Relaxed point defects in SiMg34Te36 (P-4m2)

Each is one defect in a periodic cell, named by the atoms that it adds and removes. Nearby atoms may have rearranged, and its site needn't be the most stable one. Unless it was free, the lattice is the bulk crystal's, which may come from another functional.

One interstitial Ag atom (AgMg34SiTe36, net moment 1 μB), relaxed in r2SCAN+rVV10 with the lattice free:
72
Lattice="0 0.0001 12.852 13.6594 0 0 13.6594 13.6595 12.8519" pbc="T T T"
Mg 2.326 2.171 3.19
Mg 6.833 2.219 3.197
Mg 11.339 2.171 3.19
Te 6.833 4.488 4.814
Te 11.405 4.484 4.751
Te 15.919 4.484 4.751
Mg 4.525 4.477 6.389
Mg 9.14 4.477 6.389
Mg 13.662 4.468 6.407
Te 4.532 2.212 8.027
Te 9.133 2.212 8.027
Te 13.662 2.231 8
Te 9.129 6.784 7.964
Te 13.662 6.784 7.967
Te 18.196 6.784 7.964
Mg 6.833 6.784 9.546
Mg 6.833 2.237 9.592
Mg 11.446 2.278 9.588
Mg 15.879 2.278 9.588
Mg 11.398 6.784 9.581
Mg 15.926 6.784 9.581
Te 6.833 4.526 11.18
Te 11.367 4.527 11.226
Te 15.957 4.527 11.226
Te 11.367 9.042 11.226
Te 15.957 9.042 11.226
Te 20.492 9.043 11.18
Mg 4.582 4.534 12.815
Mg 9.083 4.534 12.815
Mg 13.662 4.53 12.777
Mg 9.083 9.035 12.815
Mg 13.662 9.039 12.777
Mg 18.242 9.035 12.815
Si 13.662 13.614 12.815
Mg 18.238 13.614 12.852
Mg 22.747 13.614 12.852
Te 4.575 2.25 14.404
Te 9.09 2.25 14.404
Te 13.662 2.163 14.366
Te 9.091 6.784 14.449
Te 13.662 6.784 14.427
Te 18.234 6.784 14.449
Te 18.234 11.319 14.404
Te 22.75 11.319 14.404
Te 13.662 11.406 14.366
Mg 11.38 6.784 16.038
Mg 15.945 6.784 16.038
Mg 15.986 11.397 16.042
Mg 20.492 11.35 16.049
Mg 24.999 11.397 16.042
Mg 6.833 6.784 16.083
Te 11.405 9.085 17.603
Te 15.919 9.085 17.603
Te 15.939 13.614 17.629
Te 25.045 13.614 17.629
Te 20.492 9.08 17.666
Te 20.492 13.614 17.663
Mg 9.14 9.092 19.241
Mg 18.184 9.092 19.241
Ag 13.662 13.614 19.241
Mg 18.175 13.614 19.223
Mg 22.809 13.614 19.223
Mg 13.662 9.101 19.259
Te 13.662 11.338 20.852
Te 18.192 11.357 20.879
Te 22.792 11.357 20.879
Mg 11.446 11.291 22.44
Mg 15.879 11.291 22.44
Mg 20.492 11.332 22.444
Te 15.871 13.614 24.116
Te 20.492 13.614 24.055
Te 25.113 13.614 24.116
